Relaxed structures from a DFT study of In on Si's site at the 30° Shockley partial in Si (Fd-3m)

They can include metastable forms and reference structures, such as a clean host or a free molecule. Learned potentials proposed many of the starting structures, and made any amorphous part.

The defect in the dipole's cell (InSi575, charge +1), relaxed in r2SCAN:
576
Lattice="20.5541 -18.8822 0.9265 19.5229 18.8822 -0.7957 0 0 15.3992" pbc="T T T"
Si 11.992 9.024 -0.316
Si 27.567 9.823 -0.266
Si 16.498 5.887 -0.151
Si 25.382 6.673 -0.18
Si 25.361 9.022 -0.188
Si 14.23 9.807 -0.199
Si 14.258 12.175 -0.175
Si 21.019 2.74 -0.051
Si 16.55 3.53 -0.086
Si 23.227 3.529 -0.078
Si 23.172 5.883 -0.13
Si 18.724 6.666 -0.125
Si 18.705 9.024 -0.139
Si 20.928 9.805 -0.137
Si 20.938 12.163 -0.107
Si 23.157 12.948 -0.135
Si 16.499 12.952 -0.113
Si 23.195 15.305 -0.066
Si 16.563 15.313 -0.035
Si 18.804 16.105 -0.017
Si 12.378 -0.412 0.141
Si 18.914 -0.398 0.08
Si 14.551 0.386 0.068
Si 21.119 0.385 0.057
Si 25.761 -2.746 0.242
Si 12.421 -2.78 0.267
Si 28.077 -6.706 0.402
Si 10.287 -6.036 0.436
Si 10.282 -3.727 0.435
In 30.361 -3.413 0.369
Si 30.314 -5.976 0.528
Si 8.047 -6.726 0.553
Si 5.878 -2.773 0.668
Si 5.954 -0.393 0.847
Si 32.763 -2.658 0.885
Si 3.789 0.409 0.942
Si 39.557 -0.41 1.07
Si 37.365 0.397 1.128
Si 4.065 2.763 1.166
Si 6.332 3.527 1.245
Si 32.889 -0.342 1.312
Si 6.376 5.891 1.322
Si 33.123 3.606 1.439
Si 33.137 5.945 1.484
Si 8.625 6.642 1.522
Si 28.703 6.716 1.608
Si 28.688 9.055 1.63
Si 10.884 9.808 1.603
Si 9.185 -0.625 1.716
Si 10.949 2.693 1.68
Si 30.915 2.863 1.653
Si 13.136 5.876 1.682
Si 26.505 5.899 1.731
Si 15.355 9.028 1.738
Si 24.252 9.8 1.747
Si 24.351 2.745 1.845
Si 13.173 3.513 1.762
Si 26.549 3.546 1.78
Si 19.841 5.881 1.808
Si 15.366 6.665 1.759
Si 22.059 6.663 1.796
Si 22.036 9.017 1.784
Si 17.587 9.807 1.783
Si 24.252 12.149 1.773
Si 17.606 12.168 1.814
Si 19.835 12.952 1.828
Si 28.839 -0.366 1.944
Si 24.479 0.39 1.93
Si 17.679 2.743 1.861
Si 19.896 3.525 1.864
Si 19.891 15.31 1.904
Si 22.114 16.107 1.881
Si 15.596 -0.402 2.042
Si 22.274 -0.4 1.972
Si 11.245 0.367 2.038
Si 17.801 0.39 2.002
Si 17.967 -16.115 2.103
Si 20.191 -15.321 2.082
Si 20.176 -3.536 2.111
Si 15.723 -2.756 2.129
Si 22.392 -2.754 2.115
Si 20.243 -12.962 2.157
Si 15.825 -12.158 2.21
Si 22.471 -12.18 2.171
Si 15.824 -9.809 2.234
Si 22.487 -9.819 2.201
Si 18.04 -9.027 2.197
Si 24.718 -9.042 2.246
Si 18.017 -6.673 2.182
Si 24.712 -6.677 2.223
Si 13.57 -5.907 2.245
Si 20.234 -5.891 2.171
Si 13.525 -3.554 2.193
Si 26.886 -3.525 2.228
Si 26.944 -5.894 2.298
Si 9.169 -2.884 2.327
Si 30.913 0.6 2.266
Si 29.2 -9.86 2.404
Si 11.388 -9.066 2.35
Si 11.374 -6.728 2.372
Si 29.055 -2.66 2.427
Si 31.456 -6.705 2.476
Si 6.941 -5.957 2.497
Si 6.96 -3.618 2.544
Si 33.698 -5.912 2.668
Si 7.257 0.365 2.697
Si 33.805 -3.545 2.773
Si 36.052 -2.779 2.849
Si 2.721 -0.407 2.859
Si 0.529 0.399 2.916
Si 36.308 -0.42 3.053
Si 34.155 0.416 3.16
Si 7.478 2.704 3.153
Si 34.214 2.786 3.325
Si 32.031 6.716 3.428
Si 9.747 3.429 3.539
Si 29.797 3.713 3.542
Si 9.753 5.819 3.48
Si 29.791 6.023 3.543
Si 11.999 9.006 3.546
Si 11.991 6.631 3.588
Si 27.582 9.81 3.583
Si 14.317 2.734 3.728
Si 27.65 2.786 3.712
Si 16.492 5.883 3.7
Si 23.182 5.883 3.718
Si 18.718 6.664 3.725
Si 25.393 6.675 3.666
Si 18.704 9.023 3.71
Si 25.367 9.026 3.66
Si 14.231 9.807 3.656
Si 20.928 9.806 3.712
Si 14.252 12.178 3.679
Si 20.944 12.165 3.741
Si 16.496 12.949 3.745
Si 23.165 12.951 3.713
Si 27.7 0.422 3.838
Si 21.026 2.742 3.797
Si 16.542 3.524 3.766
Si 23.235 3.528 3.769
Si 16.578 15.309 3.841
Si 23.217 15.31 3.779
Si 18.955 -0.396 3.917
Si 25.532 -0.4 3.9
Si 14.437 0.384 3.949
Si 21.16 0.388 3.894
Si 18.808 16.105 3.851
Si 21.278 -16.115 4.002
Si 23.519 -15.322 4.024
Si 19.054 -2.751 4.026
Si 12.225 -0.43 4.047
Si 16.896 -15.305 4.052
Si 16.925 -12.951 4.119
Si 23.578 -12.962 4.1
Si 19.142 -12.169 4.09
Si 19.148 -9.813 4.119
Si 21.37 -9.033 4.122
Si 21.35 -6.677 4.105
Si 16.903 -5.894 4.108
Si 23.574 -5.899 4.132
Si 16.847 -3.541 4.052
Si 23.505 -3.541 4.07
Si 12.413 -2.776 4.123
Si 25.718 -2.751 4.11
Si 25.819 -12.188 4.163
Si 12.509 -9.834 4.247
Si 25.845 -9.82 4.184
Si 14.714 -9.031 4.168
Si 14.693 -6.681 4.158
Si 28.095 -6.661 4.249
Si 28.085 -9.042 4.301
Si 10.244 -5.916 4.293
Si 30.334 -5.843 4.348
Si 10.224 -3.555 4.298
Si 30.348 -3.449 4.3
Si 8.045 -6.726 4.405
Si 5.919 -2.792 4.51
Si 6.135 -0.43 4.635
Si 32.64 -2.729 4.663
Si 3.927 0.392 4.746
Si 30.944 0.608 4.719
Si 33 -0.399 5.036
Si 39.504 -0.408 4.964
Si 37.311 0.398 5.034
Si 4.086 2.756 5.006
Si 6.348 3.52 5.078
Si 6.387 5.889 5.162
Si 33.136 3.619 5.264
Si 33.141 5.954 5.333
Si 30.937 2.862 5.374
Si 8.632 6.645 5.366
Si 10.876 9.839 5.433
Si 10.922 2.678 5.547
Si 13.129 5.859 5.54
Si 28.699 6.72 5.505
Si 28.688 9.058 5.503
Si 13.159 3.493 5.62
Si 26.539 3.555 5.637
Si 26.499 5.907 5.591
Si 15.36 6.657 5.611
Si 22.059 6.664 5.641
Si 15.355 9.021 5.589
Si 22.035 9.017 5.632
Si 17.588 9.801 5.635
Si 24.25 9.8 5.594
Si 24.248 12.148 5.626
Si 28.991 -0.36 5.68
Si 17.682 2.745 5.706
Si 24.345 2.746 5.703
Si 19.898 3.527 5.71
Si 19.843 5.883 5.654
Si 17.61 12.161 5.663
Si 19.84 12.949 5.676
Si 22.132 16.107 5.726
Si 15.63 -0.403 5.845
Si 22.248 -0.401 5.849
Si 17.825 0.392 5.821
Si 24.446 0.39 5.823
Si 19.908 15.307 5.753
Si 20.187 -15.318 5.941
Si 17.962 -16.114 5.965
Si 20.24 -12.959 6.01
Si 22.469 -12.173 6.025
Si 18.039 -9.026 6.049
Si 18.013 -6.673 6.037
Si 20.229 -5.892 6.024
Si 13.53 -3.557 6.04
Si 20.165 -3.537 5.968
Si 15.726 -2.757 5.969
Si 22.376 -2.754 5.975
Si 11.09 0.347 5.988
Si 15.829 -12.154 6.056
Si 15.824 -9.806 6.085
Si 22.489 -9.813 6.051
Si 24.723 -9.033 6.097
Si 24.716 -6.669 6.071
Si 13.575 -5.91 6.087
Si 26.951 -5.88 6.146
Si 26.919 -3.511 6.053
Si 29.158 -2.692 6.143
Si 11.388 -9.069 6.176
Si 11.378 -6.732 6.173
Si 29.203 -9.854 6.252
Si 31.445 -6.658 6.318
Si 9.144 -2.874 6.304
Si 6.935 -5.959 6.352
Si 6.945 -3.622 6.423
Si 33.691 -5.899 6.524
Si 33.732 -3.528 6.611
Si 7.093 0.396 6.649
Si 35.998 -2.766 6.682
Si 2.785 -0.405 6.659
Si 0.591 0.4 6.729
Si 36.16 -0.402 6.941
Si 9.142 -0.622 6.96
Si 7.449 2.725 7.022
Si 33.95 0.42 7.054
Si 34.162 2.783 7.174
Si 9.746 5.829 7.332
Si 32.031 6.718 7.278
Si 9.733 3.441 7.394
Si 29.854 3.546 7.377
Si 29.832 5.907 7.386
Si 11.983 6.647 7.431
Si 11.991 9.029 7.384
Si 27.567 9.824 7.433
Si 27.662 2.768 7.548
Si 16.499 5.887 7.549
Si 25.378 6.68 7.517
Si 25.359 9.028 7.51
Si 14.23 9.81 7.501
Si 14.254 12.179 7.525
Si 27.853 0.42 7.62
Si 14.332 2.73 7.575
Si 21.015 2.742 7.647
Si 16.55 3.529 7.614
Si 23.223 3.531 7.62
Si 23.17 5.885 7.568
Si 18.724 6.665 7.575
Si 18.706 9.022 7.562
Si 20.929 9.804 7.563
Si 20.939 12.162 7.594
Si 23.158 12.948 7.566
Si 16.498 12.951 7.587
Si 23.203 15.305 7.635
Si 25.639 -0.395 7.719
Si 16.56 15.312 7.665
Si 18.804 16.106 7.684
Si 21.295 -16.114 7.846
Si 12.379 -0.413 7.84
Si 18.91 -0.398 7.777
Si 14.552 0.384 7.768
Si 21.114 0.388 7.753
Si 16.864 -15.318 7.905
Si 23.533 -15.323 7.864
Si 23.585 -12.962 7.944
Si 19.134 -12.175 7.942
Si 16.831 -3.539 7.905
Si 23.529 -3.535 7.907
Si 19.035 -2.752 7.877
Si 25.756 -2.747 7.943
Si 16.912 -12.959 7.97
Si 25.826 -12.192 8.008
Si 19.147 -9.816 7.969
Si 25.847 -9.822 8.032
Si 14.707 -9.034 8.02
Si 21.371 -9.033 7.972
Si 14.681 -6.684 8.011
Si 21.355 -6.674 7.954
Si 16.891 -5.893 7.96
Si 23.581 -5.894 7.98
Si 12.421 -2.78 7.966
Si 12.493 -9.818 8.098
Si 28.086 -9.041 8.15
Si 28.09 -6.659 8.102
Si 10.288 -6.035 8.135
Si 10.283 -3.727 8.135
Si 30.332 -3.445 8.133
Si 30.325 -5.837 8.208
Si 8.048 -6.726 8.252
Si 5.884 -2.772 8.368
Si 32.601 -2.718 8.538
Si 5.957 -0.392 8.546
Si 3.793 0.412 8.642
Si 39.555 -0.408 8.771
Si 37.362 0.396 8.829
Si 4.068 2.765 8.866
Si 6.335 3.531 8.944
Si 32.825 -0.377 8.99
Si 6.378 5.896 9.021
Si 33.118 3.608 9.139
Si 33.136 5.947 9.184
Si 8.627 6.648 9.22
Si 30.909 2.876 9.348
Si 28.701 6.719 9.306
Si 28.688 9.057 9.33
Si 10.875 9.84 9.284
Si 9.186 -0.626 9.416
Si 10.95 2.692 9.38
Si 13.137 5.872 9.377
Si 26.501 5.909 9.426
Si 15.355 9.031 9.438
Si 24.252 9.8 9.448
Si 24.347 2.747 9.541
Si 13.174 3.51 9.46
Si 26.541 3.56 9.468
Si 19.841 5.88 9.508
Si 15.365 6.667 9.459
Si 22.059 6.662 9.496
Si 22.037 9.017 9.485
Si 17.587 9.807 9.483
Si 24.253 12.149 9.473
Si 17.604 12.168 9.514
Si 19.835 12.951 9.527
Si 28.832 -0.373 9.628
Si 24.471 0.392 9.623
Si 17.679 2.743 9.561
Si 19.896 3.525 9.565
Si 19.898 15.309 9.597
Si 22.12 16.107 9.578
Si 15.596 -0.402 9.742
Si 22.267 -0.399 9.666
Si 11.246 0.366 9.738
Si 17.801 0.39 9.702
Si 17.968 -16.117 9.803
Si 20.192 -15.32 9.782
Si 20.166 -3.536 9.805
Si 15.722 -2.756 9.831
Si 22.377 -2.754 9.804
Si 20.243 -12.962 9.856
Si 15.824 -12.158 9.909
Si 22.472 -12.179 9.871
Si 15.823 -9.809 9.933
Si 22.489 -9.818 9.899
Si 18.038 -9.028 9.896
Si 24.721 -9.04 9.946
Si 18.015 -6.674 9.882
Si 24.71 -6.677 9.921
Si 13.57 -5.906 9.945
Si 20.232 -5.892 9.87
Si 13.524 -3.553 9.894
Si 26.9 -3.525 9.908
Si 26.941 -5.889 10
Si 9.171 -2.885 10.028
Si 29.127 -2.704 9.974
Si 30.892 0.617 9.959
Si 29.201 -9.852 10.104
Si 11.387 -9.063 10.05
Si 11.374 -6.726 10.072
Si 31.446 -6.657 10.173
Si 6.942 -5.958 10.197
Si 6.963 -3.619 10.245
Si 33.696 -5.904 10.37
Si 7.259 0.366 10.397
Si 33.741 -3.538 10.455
Si 36.014 -2.775 10.522
Si 2.723 -0.407 10.557
Si 0.531 0.4 10.613
Si 36.29 -0.42 10.746
Si 34.121 0.378 10.847
Si 7.478 2.705 10.851
Si 34.201 2.761 11.015
Si 32.029 6.719 11.126
Si 9.748 3.431 11.237
Si 29.793 3.719 11.239
Si 9.752 5.821 11.177
Si 29.789 6.027 11.242
Si 11.997 9.012 11.225
Si 11.99 6.635 11.275
Si 27.582 9.809 11.284
Si 14.317 2.734 11.428
Si 27.642 2.796 11.39
Si 16.493 5.883 11.399
Si 23.182 5.883 11.417
Si 18.719 6.664 11.425
Si 25.393 6.675 11.367
Si 18.704 9.023 11.41
Si 25.368 9.025 11.361
Si 14.228 9.813 11.353
Si 20.928 9.806 11.412
Si 14.246 12.186 11.385
Si 20.944 12.165 11.441
Si 16.492 12.953 11.442
Si 23.166 12.95 11.413
Si 27.672 0.442 11.497
Si 21.027 2.742 11.497
Si 16.542 3.524 11.466
Si 23.235 3.527 11.469
Si 16.571 15.313 11.512
Si 23.217 15.309 11.478
Si 18.804 16.105 11.532
Si 18.956 -0.396 11.617
Si 25.514 -0.396 11.593
Si 14.438 0.384 11.65
Si 21.16 0.387 11.594
Si 21.28 -16.115 11.701
Si 16.884 -15.316 11.749
Si 23.52 -15.321 11.723
Si 23.497 -3.542 11.746
Si 19.054 -2.752 11.726
Si 12.225 -0.429 11.747
Si 16.919 -12.959 11.817
Si 23.578 -12.962 11.799
Si 19.138 -12.174 11.789
Si 19.146 -9.816 11.818
Si 21.368 -9.036 11.821
Si 21.35 -6.678 11.804
Si 16.903 -5.894 11.808
Si 23.574 -5.9 11.831
Si 16.847 -3.54 11.753
Si 12.414 -2.775 11.825
Si 25.705 -2.749 11.777
Si 25.819 -12.187 11.863
Si 12.509 -9.832 11.946
Si 25.844 -9.82 11.884
Si 14.714 -9.03 11.868
Si 14.693 -6.68 11.858
Si 28.084 -9.041 12.002
Si 28.091 -6.66 11.951
Si 10.244 -5.916 11.993
Si 10.224 -3.555 12
Si 30.328 -3.441 11.951
Si 8.045 -6.726 12.106
Si 30.326 -5.834 12.063
Si 5.92 -2.792 12.21
Si 6.135 -0.43 12.334
Si 32.618 -2.736 12.379
Si 3.927 0.391 12.445
Si 30.928 0.614 12.413
Si 32.977 -0.405 12.745
Si 39.5 -0.409 12.656
Si 37.305 0.396 12.726
Si 4.085 2.754 12.705
Si 6.347 3.518 12.776
Si 6.385 5.885 12.861
Si 33.133 3.616 12.956
Si 33.141 5.953 13.027
Si 30.933 2.865 13.071
Si 8.63 6.642 13.064
Si 10.883 9.82 13.119
Si 10.921 2.679 13.245
Si 13.126 5.865 13.234
Si 28.699 6.719 13.207
Si 28.688 9.057 13.204
Si 28.941 -0.317 13.329
Si 13.158 3.497 13.317
Si 26.544 3.548 13.333
Si 26.5 5.901 13.291
Si 15.359 6.658 13.309
Si 22.061 6.662 13.342
Si 15.353 9.023 13.286
Si 22.036 9.016 13.332
Si 17.586 9.803 13.332
Si 24.251 9.797 13.296
Si 24.248 12.146 13.326
Si 17.684 2.744 13.407
Si 24.346 2.746 13.403
Si 19.9 3.526 13.411
Si 19.844 5.882 13.355
Si 17.609 12.164 13.361
Si 19.838 12.95 13.373
Si 19.899 15.308 13.444
Si 22.125 16.107 13.421
Si 15.631 -0.402 13.546
Si 22.248 -0.402 13.55
Si 17.828 0.391 13.523
Si 24.444 0.391 13.524
Si 20.185 -15.319 13.638
Si 17.959 -16.116 13.66
Si 20.238 -12.961 13.708
Si 22.467 -12.175 13.723
Si 22.487 -9.815 13.749
Si 18.04 -9.027 13.748
Si 18.015 -6.673 13.736
Si 20.232 -5.892 13.724
Si 13.532 -3.557 13.741
Si 20.174 -3.537 13.665
Si 26.873 -3.507 13.716
Si 15.729 -2.757 13.67
Si 22.389 -2.756 13.668
Si 29.051 -2.622 13.7
Si 11.089 0.348 13.688
Si 15.828 -12.155 13.755
Si 15.825 -9.806 13.784
Si 24.719 -9.037 13.797
Si 24.719 -6.671 13.771
Si 13.575 -5.91 13.787
Si 26.952 -5.88 13.848
Si 11.389 -9.069 13.876
Si 11.378 -6.731 13.873
Si 29.201 -9.858 13.952
Si 31.447 -6.688 14.018
Si 9.143 -2.874 14.004
Si 6.935 -5.96 14.052
Si 6.943 -3.622 14.123
Si 33.684 -5.892 14.235
Si 33.765 -3.518 14.317
Si 7.092 0.395 14.349
Si 36.023 -2.766 14.363
Si 2.783 -0.406 14.356
Si 0.587 0.396 14.425
Si 36.164 -0.402 14.635
Si 9.141 -0.622 14.659
Si 33.958 0.433 14.747
Si 7.448 2.724 14.722
Si 34.166 2.792 14.866
Si 9.745 5.829 15.032
Si 32.032 6.714 14.976
Si 9.732 3.441 15.094
Si 29.856 3.539 15.081
Si 29.833 5.902 15.087
Si 11.984 6.645 15.13
Si 27.852 0.413 15.322
Si 14.331 2.734 15.274
Si 27.663 2.761 15.251
Si 25.638 -0.396 15.421
Si 21.289 -16.119 15.544
Si 16.868 -15.314 15.602
Si 23.527 -15.331 15.563
Si 23.576 -12.973 15.643
Si 19.135 -12.173 15.641
Si 16.838 -3.538 15.605
Si 23.534 -3.534 15.61
Si 19.046 -2.753 15.578
Si 16.914 -12.957 15.668
Si 25.815 -12.21 15.707
Si 19.149 -9.815 15.669
Si 25.83 -9.847 15.731
Si 14.708 -9.035 15.719
Si 21.372 -9.032 15.672
Si 14.682 -6.684 15.711
Si 21.358 -6.674 15.654
Si 16.893 -5.894 15.659
Si 23.584 -5.893 15.68
Si 12.494 -9.821 15.797
Si 28.06 -9.073 15.85
